Relaxed structures from a DFT study of gaseous BCl(NEt2); name: chloro(diethylamido)boron

They can include metastable forms and fragments. An ion may have rearranged or come apart. Learned potentials proposed many of the starting structures.

The neutral form of BCl(NEt2) (1 B, 4 C, 1 Cl, 10 H and 1 N atoms, doublet), relaxed in ωB97X-D3(BJ):
17
pbc="F F F"
B -0.126 -2.046 0.358
Cl 0.353 -2.777 1.885
C -0.701 0.9 1.845
C 0.434 0.308 1.016
N -0.043 -0.703 0.062
C -0.479 -0.192 -1.242
C 0.685 0.106 -2.182
H -1.471 1.355 1.203
H -1.181 0.116 2.451
H -0.322 1.679 2.525
H 1.18 -0.158 1.675
H 0.955 1.099 0.454
H -1.142 -0.944 -1.694
H -1.088 0.714 -1.08
H 0.316 0.509 -3.138
H 1.255 -0.812 -2.388
H 1.377 0.847 -1.751

The cation of BCl(NEt2) (1 B, 4 C, 1 Cl, 10 H and 1 N atoms, charge +1, singlet), relaxed in ωB97X-D3(BJ):
17
pbc="F F F"
B -0.431 0.777 0.99
Cl -0.962 1.734 2.21
C 0.881 2.085 -1.01
C 0.728 0.58 -1.152
N -0.004 0.005 0.007
C -0.239 -1.463 0.026
C -0.996 -1.878 1.276
H 1.461 2.349 -0.11
H -0.1 2.589 -0.977
H 1.423 2.491 -1.875
H 0.159 0.313 -2.056
H 1.705 0.076 -1.197
H -0.798 -1.71 -0.889
H 0.748 -1.947 -0.031
H -0.428 -1.639 2.191
H -1.16 -2.964 1.272
H -1.989 -1.4 1.325

The anion of BCl(NEt2) (1 B, 4 C, 1 Cl, 10 H and 1 N atoms, charge -1, singlet), relaxed in ωB97X-D3(BJ):
17
pbc="F F F"
B -0.23 -2.138 0.238
Cl 0.382 -2.54 2.062
C -0.691 0.868 1.856
C 0.422 0.285 0.983
N -0.066 -0.721 0.047
C -0.476 -0.178 -1.24
C 0.697 0.111 -2.179
H -1.487 1.318 1.239
H -1.139 0.064 2.46
H -0.302 1.646 2.537
H 1.186 -0.169 1.629
H 0.918 1.101 0.423
H -1.136 -0.926 -1.706
H -1.074 0.744 -1.09
H 0.346 0.54 -3.136
H 1.233 -0.828 -2.389
H 1.415 0.821 -1.735

The neutral form of B(NEt2) (1 B, 4 C, 10 H and 1 N atoms, singlet), relaxed in ωB97X-D3(BJ):
16
pbc="F F F"
B 1.673 0.273 -1.765
C 0.458 -1.653 0.961
C 0.195 -1.209 -0.473
N 0.736 0.12 -0.775
C 0.27 1.283 -0.015
C -1.228 1.529 -0.153
H 1.536 -1.633 1.184
H -0.057 -1.009 1.691
H 0.092 -2.681 1.111
H 0.665 -1.914 -1.179
H -0.885 -1.221 -0.692
H 0.549 1.163 1.045
H 0.832 2.156 -0.388
H -1.508 1.64 -1.211
H -1.819 0.705 0.276
H -1.509 2.451 0.38

The cation of B(NEt2) (1 B, 4 C, 10 H and 1 N atoms, charge +1, doublet), relaxed in ωB97X-D3(BJ):
16
pbc="F F F"
B -0.657 0.457 1.624
C -0.172 1.186 -1.876
C 0.449 1.393 -0.503
N -0.003 0.377 0.463
C 0.222 -1.067 0.286
C -0.225 -1.618 1.646
H 0.167 1.988 -2.549
H 0.134 0.23 -2.327
H -1.271 1.224 -1.827
H 1.548 1.334 -0.544
H 0.183 2.374 -0.085
H -0.383 -1.451 -0.548
H 1.285 -1.276 0.097
H 0.579 -1.677 2.39
H -0.811 -2.549 1.618
H -1.044 -0.924 2.135
